Relaxed structures: NaLiSc2Te4

The amount of Br in NaLiSc2Te4 was varied, by putting it in place of one Te atom (next to 2 Na and 4 Sc) in cells of 32, 16 and 8 atoms. In each cell the atoms and the lattice relaxed.

Br substituting for Te (next to 2 Na and 4 Sc) in NaLiSc2Te4 (P4/mmm), 6.25% Br, relaxed in PBE (VASP):
{"group": "I4/mmm", "cell": {"a": 12.085, "c": 11.638}, "sites": [["Br", "2a", 0, 0, 0], ["Li", "8f", 0.25, 0.25, 0.25], ["Na", "4d", 0, 0.5, 0.25], ["Na", "4e", 0, 0, 0.2417], ["Sc", "8i", 0, 0.2603, 0], ["Sc", "8j", 0, 0.2464, 0.5], ["Te", "2b", 0, 0, 0.5], ["Te", "4c", 0, 0.5, 0], ["Te", "8h", 0.2498, 0.2498, 0], ["Te", "16n", 0, 0.249, 0.2479]]}

Br substituting for Te (next to 2 Na and 4 Sc) in NaLiSc2Te4 (P4/mmm), 12.5% Br, relaxed in PBE (VASP):
{"group": "I4/mmm", "cell": {"a": 8.549, "c": 11.582}, "sites": [["Br", "2b", 0, 0, 0.5], ["Li", "4d", 0, 0.5, 0.25], ["Na", "4e", 0, 0, 0.2586], ["Sc", "8h", 0.2402, 0.2402, 0], ["Te", "2a", 0, 0, 0], ["Te", "4c", 0, 0.5, 0], ["Te", "8f", 0.25, 0.25, 0.25]]}

Br substituting for Te (next to 2 Na and 4 Sc) in NaLiSc2Te4 (P4/mmm), 25% Br, relaxed in PBE (VASP):
8
Lattice="0 0 -5.7638 0 -5.9968 0 -5.9968 0 0" pbc="T T T"
Na -2.998 -2.998 -2.882
Te 0 -2.998 -2.882
Te -2.998 0 -2.882
Li 0 0 -2.882
Br -2.998 -2.998 0
Sc 0 -2.998 0
Sc -2.998 0 0
Te 0 0 0
